Relaxed structures: P213 CoSi(110) on Immm Ti3B4(001)

3 cells of CoSi(110) on 8 of Ti3B4(001), with [1-10] along [100]; the film is strained by −0.9% and −2.0% in the plane and +1.2% along its normal. The learned potential PET-MAD placed the film on the substrate, for up to three pairs of terminations. DFT then relaxed up to 6 Å on each side of the interface, with the rest of the substrate held and the rest of the film rigid, and the same atoms of each slab alone.

The interface (64 B, 48 Co, 48 Si and 48 Ti atoms), relaxed in r2SCAN+rVV10:
208
Lattice="6.0667 0 0 0 13.0162 0 0 0 38.4" pbc="T T F"
Ti 3.031 1.63 6.627
Ti 6.065 1.63 6.627
Ti 3.031 4.884 6.627
Ti 6.065 4.884 6.627
Ti 3.031 8.138 6.627
Ti 6.065 8.138 6.627
Ti 3.031 11.392 6.627
Ti 6.065 11.392 6.627
B 1.514 0.001 7.284
B 4.548 0.001 7.284
B 1.514 3.255 7.284
B 4.548 3.255 7.284
B 1.514 6.509 7.284
B 4.548 6.509 7.284
B 1.514 9.763 7.284
B 4.548 9.763 7.284
B 3.031 0 8.216
B 6.064 0 8.216
B 3.031 3.254 8.216
B 6.064 3.254 8.216
B 3.031 6.508 8.216
B 6.064 6.508 8.216
B 3.031 9.763 8.216
B 6.064 9.763 8.216
Ti 1.515 1.627 9.087
Ti 4.548 1.627 9.087
Ti 1.515 4.882 9.087
Ti 4.548 4.882 9.087
Ti 1.515 8.136 9.087
Ti 4.548 8.136 9.087
Ti 1.515 11.39 9.087
Ti 4.548 11.39 9.087
B 3.032 0.001 9.985
B 6.065 0.001 9.985
B 3.032 3.254 9.985
B 6.065 3.254 9.985
B 3.032 6.509 9.985
B 6.065 6.509 9.985
B 3.032 9.763 9.985
B 6.065 9.763 9.985
B 1.515 0.001 10.899
B 4.549 0.001 10.899
B 1.515 3.255 10.899
B 4.549 3.255 10.899
B 1.515 6.509 10.899
B 4.549 6.509 10.899
B 1.515 9.763 10.899
B 4.549 9.763 10.899
Ti 0 1.627 11.616
Ti 3.033 1.627 11.616
Ti 0 4.881 11.616
Ti 3.033 4.881 11.616
Ti 0 8.135 11.616
Ti 3.033 8.135 11.616
Ti 0 11.389 11.616
Ti 3.033 11.389 11.616
Ti 1.517 0 13.39
Ti 4.55 0 13.39
Ti 1.517 3.254 13.39
Ti 4.55 3.254 13.39
Ti 1.517 6.508 13.39
Ti 4.55 6.508 13.39
Ti 1.517 9.762 13.39
Ti 4.55 9.762 13.39
B 0 1.619 14.085
B 3.036 1.619 14.092
B 3.034 4.888 14.099
B 6.062 4.889 14.102
B 3.036 8.145 14.143
B 6.065 8.147 14.147
B 0.001 11.383 14.15
B 3.037 11.386 14.144
B 1.511 1.622 14.999
B 4.559 1.618 15.008
B 1.514 4.888 15.009
B 4.548 4.885 15.028
B 1.519 8.142 15.058
B 4.551 8.147 15.074
B 1.522 11.391 15.068
B 4.55 11.388 15.073
Ti 0.002 0.004 15.941
Ti 3.046 -0.001 15.919
Ti 6.058 3.244 15.89
Ti 3.042 3.255 15.866
Ti 3.04 6.51 15.945
Ti 6.055 6.514 15.931
Ti 3.041 9.774 15.988
Ti 6.065 9.769 15.991
B 1.509 1.638 16.73
B 1.515 4.858 16.744
B 4.569 1.627 16.756
B 4.54 4.854 16.786
B 1.525 8.128 16.824
B 4.548 8.138 16.872
B 1.528 11.434 16.853
B 4.551 11.424 16.874
B 3.042 1.663 17.54
B 6.042 4.809 17.632
B 0.006 1.65 17.695
B 3.043 4.869 17.683
B 0.004 8.136 17.722
B 3.036 8.088 17.738
B 0.006 11.46 17.71
B 3.038 11.429 17.766
Ti 1.552 3.249 18.286
Ti 1.614 0.203 18.444
Ti 4.443 3.157 18.424
Ti 1.477 6.391 18.36
Ti 4.49 0.126 18.527
Ti 4.584 6.439 18.53
Ti 1.562 9.759 18.49
Ti 4.566 9.824 18.664
Si 0.108 11.892 19.791
Si 5.948 4.347 19.893
Co 3.176 4.964 19.944
Si 0.149 8.111 19.901
Co 0.423 1.882 20.036
Si 2.737 11.512 20.079
Si 2.671 7.536 20.187
Si 2.515 2.78 20.526
Co 0.769 6.138 20.673
Co 0.722 10.146 20.718
Co 3.03 0.628 21.013
Co 3.078 9.457 21.13
Co 4.576 3.035 21.28
Co 4.609 7.27 21.288
Co 4.621 11.545 21.295
Si 5.125 0.829 21.771
Co 0.864 12.518 21.908
Co 0.949 3.832 21.955
Si 5.072 5.173 21.987
Si 5.14 9.431 22.016
Co 0.971 8.14 22.155
Si 1.508 1.601 22.471
Si 1.648 5.909 22.656
Si 1.614 10.288 22.687
Si 3.089 3.85 22.862
Si 3.079 12.463 22.915
Si 3.106 8.108 22.967
Co 3.715 1.667 23.466
Si 5.546 2.963 23.505
Si 5.566 11.673 23.515
Co 3.738 5.995 23.571
Si 5.572 7.292 23.58
Co 3.743 10.361 23.567
Co 0.041 0.763 24.171
Co 0.046 5.06 24.218
Co 0.06 9.431 24.239
Co 1.585 2.921 24.404
Co 1.585 7.251 24.524
Co 1.585 11.63 24.484
Si 2.141 0.824 25.076
Co 3.97 3.817 25.083
Si 2.139 5.117 25.129
Co 3.983 8.165 25.106
Si 2.154 9.485 25.126
Co 3.973 12.524 25.084
Si 4.609 1.625 25.707
Si 4.609 5.964 25.707
Si 4.609 10.303 25.707
Si 0.065 3.791 26.1
Si 0.065 8.13 26.1
Si 0.065 12.469 26.1
Co 0.698 1.664 26.675
Si 2.527 2.975 26.675
Co 0.698 6.003 26.675
Si 2.527 7.313 26.675
Co 0.698 10.341 26.675
Si 2.527 11.652 26.675
Co 3.09 0.755 27.316
Co 3.09 5.094 27.316
Co 3.09 9.432 27.316
Co 4.619 2.916 27.569
Co 4.619 7.255 27.569
Co 4.619 11.594 27.569
Si 5.193 0.8 28.245
Co 0.936 3.833 28.215
Si 5.193 5.139 28.245
Co 0.936 8.171 28.215
Si 5.193 9.478 28.245
Co 0.936 12.51 28.215
Si 1.552 1.618 28.824
Si 1.552 5.957 28.824
Si 1.552 10.296 28.824
Si 3.107 3.79 29.188
Si 3.107 8.129 29.188
Si 3.107 12.467 29.188
Co 3.742 1.665 29.708
Co 3.742 6.004 29.708
Co 3.742 10.342 29.708
Si 5.598 2.981 29.928
Si 5.598 7.319 29.928
Si 5.598 11.658 29.928
Co 0.038 0.769 30.447
Co 0.038 5.108 30.447
Co 0.038 9.446 30.447
Co 1.647 2.9 30.636
Co 1.647 7.239 30.636
Co 1.647 11.578 30.636
Si 2.114 0.769 31.317
Co 3.965 3.857 31.278
Si 2.114 5.108 31.317
Co 3.965 8.196 31.278
Si 2.114 9.447 31.317
Co 3.965 12.534 31.278
Si 4.495 1.671 31.858
Si 4.495 6.01 31.858
Si 4.495 10.348 31.858

The strained slab of P213 CoSi(110) alone (48 Co and 48 Si atoms), relaxed in r2SCAN+rVV10:
96
Lattice="6.0667 0 0 0 13.0162 0 0 0 25.6" pbc="T T F"
Si 0.184 3.873 6.785
Si 0.184 8.212 6.785
Si 0.184 12.55 6.785
Si 2.577 2.959 7.314
Si 2.577 7.297 7.314
Si 2.577 11.636 7.314
Co 0.713 1.718 7.391
Co 0.713 6.057 7.391
Co 0.713 10.396 7.391
Co 3.027 0.741 8.021
Co 3.027 5.08 8.021
Co 3.027 9.419 8.021
Co 4.646 2.959 8.202
Co 4.646 7.298 8.202
Co 4.646 11.636 8.202
Si 5.143 0.844 8.769
Si 5.143 5.182 8.769
Si 5.143 9.521 8.769
Co 0.934 3.864 8.944
Co 0.934 8.202 8.944
Co 0.934 12.541 8.944
Si 1.576 1.653 9.483
Si 1.576 5.992 9.483
Si 1.576 10.331 9.483
Si 3.125 3.814 9.852
Si 3.125 8.153 9.852
Si 3.125 12.492 9.852
Si 5.559 2.993 10.437
Si 5.559 7.331 10.437
Si 5.559 11.67 10.437
Co 3.738 1.692 10.462
Co 3.738 6.031 10.462
Co 3.738 10.37 10.462
Co 0.058 0.771 11.103
Co 0.058 5.109 11.103
Co 0.058 9.448 11.103
Co 1.591 2.955 11.372
Co 1.591 7.293 11.372
Co 1.591 11.632 11.372
Si 2.146 0.832 12.01
Co 3.979 3.86 11.998
Si 2.146 5.17 12.01
Co 3.979 8.199 11.998
Si 2.146 9.509 12.01
Co 3.979 12.537 11.998
Si 4.613 1.651 12.607
Si 4.613 5.989 12.607
Si 4.613 10.328 12.607
Si 0.068 3.817 12.999
Si 0.068 8.155 12.999
Si 0.068 12.494 12.999
Co 0.701 1.689 13.575
Si 2.531 3 13.575
Co 0.701 6.028 13.575
Si 2.531 7.339 13.575
Co 0.701 10.367 13.575
Si 2.531 11.677 13.575
Co 3.093 0.78 14.215
Co 3.093 5.119 14.215
Co 3.093 9.458 14.215
Co 4.623 2.942 14.469
Co 4.623 7.281 14.469
Co 4.623 11.619 14.469
Si 5.196 0.826 15.144
Co 0.94 3.858 15.114
Si 5.196 5.164 15.144
Co 0.94 8.197 15.114
Si 5.196 9.503 15.144
Co 0.94 12.536 15.114
Si 1.556 1.644 15.723
Si 1.556 5.982 15.723
Si 1.556 10.321 15.723
Si 3.11 3.815 16.088
Si 3.11 8.154 16.088
Si 3.11 12.493 16.088
Co 3.746 1.69 16.608
Co 3.746 6.029 16.608
Co 3.746 10.368 16.608
Si 5.601 3.006 16.828
Si 5.601 7.345 16.828
Si 5.601 11.683 16.828
Co 0.042 0.794 17.346
Co 0.042 5.133 17.346
Co 0.042 9.472 17.346
Co 1.651 2.925 17.536
Co 1.651 7.264 17.536
Co 1.651 11.603 17.536
Si 2.117 0.795 18.217
Co 3.969 3.882 18.178
Si 2.117 5.133 18.217
Co 3.969 8.221 18.178
Si 2.117 9.472 18.217
Co 3.969 12.56 18.178
Si 4.498 1.696 18.757
Si 4.498 6.035 18.757
Si 4.498 10.374 18.757
